Relaxed structures: Ir(111) on TiO2(001) (anatase structure)

The metal film is strained to fit the substrate, and the learned potential PET-MAD placed it. DFT then relaxed the substrate's upper half and the film's two nearest planes, with the rest of the film rigid.

The substrate's slab alone (40 O and 20 Ti atoms), relaxed in r2SCAN+rVV10:
60
Lattice="3.7757 3.7757 0 -7.5513 11.327 0 0 0 28.0358" pbc="T T F"
O 0.001 1.686 5.5
O 0.001 5.462 5.5
O -3.775 9.238 5.5
O 0.001 9.238 5.5
O -3.775 13.013 5.5
Ti 0.001 0.037 6.056
Ti 0.001 3.813 6.056
Ti -3.775 7.588 6.056
Ti 0.001 7.588 6.056
Ti -3.775 11.364 6.056
O -1.887 3.582 6.418
O 1.888 3.582 6.418
O -1.887 7.357 6.418
O -5.663 11.133 6.418
O -1.887 11.133 6.418
O 0.001 0.092 7.98
O 0.001 3.867 7.98
O -3.775 7.643 7.98
O 0 7.643 7.98
O -3.775 11.419 7.98
Ti -1.887 3.743 8.373
Ti 1.889 3.743 8.373
Ti -1.887 7.518 8.373
Ti -5.662 11.294 8.373
Ti -1.887 11.294 8.373
O 1.888 1.888 8.784
O -1.888 5.663 8.784
O 1.888 5.663 8.784
O -5.664 9.439 8.784
O -1.888 9.439 8.784
O -1.888 3.776 10.367
O 1.888 3.776 10.367
O -1.888 7.551 10.367
O -5.663 11.327 10.367
O -1.888 11.327 10.367
Ti -1.888 5.63 10.777
Ti 1.888 5.63 10.777
Ti -5.663 9.406 10.777
Ti -1.888 9.406 10.777
Ti -5.663 13.181 10.777
O 0 1.979 11.169
O -3.776 5.755 11.169
O 0 5.755 11.169
O -3.776 9.531 11.169
O -3.776 13.306 11.169
O -1.887 5.468 12.731
O 1.888 5.468 12.731
O -5.663 9.244 12.731
O -1.888 9.244 12.731
O -5.663 13.02 12.731
Ti 0 1.923 13.093
Ti -3.775 5.699 13.093
Ti 0 5.699 13.093
Ti -3.775 9.474 13.093
Ti -3.775 13.25 13.093
O 0.001 3.572 13.649
O -3.775 7.348 13.649
O 0.001 7.348 13.649
O -3.775 11.124 13.649
O -3.775 14.899 13.649

The strained film alone (48 Ir atoms), relaxed in r2SCAN+rVV10:
48
Lattice="3.7757 3.7757 0 -7.5513 11.327 0 0 0 28.0358" pbc="T T F"
Ir -0.81 1.246 15.871
Ir 1.077 3.134 15.871
Ir -1.44 3.763 15.871
Ir 0.448 5.651 15.871
Ir -2.069 6.28 15.871
Ir -4.586 6.91 15.871
Ir -0.181 8.168 15.871
Ir -2.698 8.798 15.871
Ir -5.215 9.427 15.871
Ir -3.328 11.315 15.871
Ir -5.845 11.944 15.871
Ir -3.957 13.832 15.871
Ir -0.373 2.695 18.09
Ir 1.515 4.583 18.09
Ir -1.002 5.212 18.09
Ir -3.519 5.841 18.09
Ir 0.886 7.1 18.09
Ir -1.631 7.729 18.09
Ir -4.148 8.358 18.09
Ir -2.26 10.246 18.09
Ir -4.778 10.875 18.09
Ir -7.295 11.505 18.09
Ir -2.89 12.763 18.09
Ir -5.407 13.392 18.09
Ir 0.685 1.635 20.321
Ir 2.573 3.523 20.321
Ir 0.055 4.152 20.321
Ir -2.462 4.782 20.321
Ir 1.943 6.04 20.321
Ir -0.574 6.669 20.321
Ir -3.091 7.299 20.321
Ir -1.203 9.187 20.321
Ir -3.72 9.816 20.321
Ir -6.237 10.445 20.321
Ir -1.832 11.704 20.321
Ir -4.349 12.333 20.321
Ir -0.784 1.216 22.535
Ir 1.104 3.103 22.535
Ir -1.413 3.733 22.535
Ir 0.475 5.621 22.535
Ir -2.042 6.25 22.535
Ir -4.559 6.879 22.535
Ir -0.154 8.138 22.535
Ir -2.671 8.767 22.535
Ir -5.188 9.396 22.535
Ir -3.301 11.284 22.535
Ir -5.818 11.913 22.535
Ir -3.93 13.801 22.535
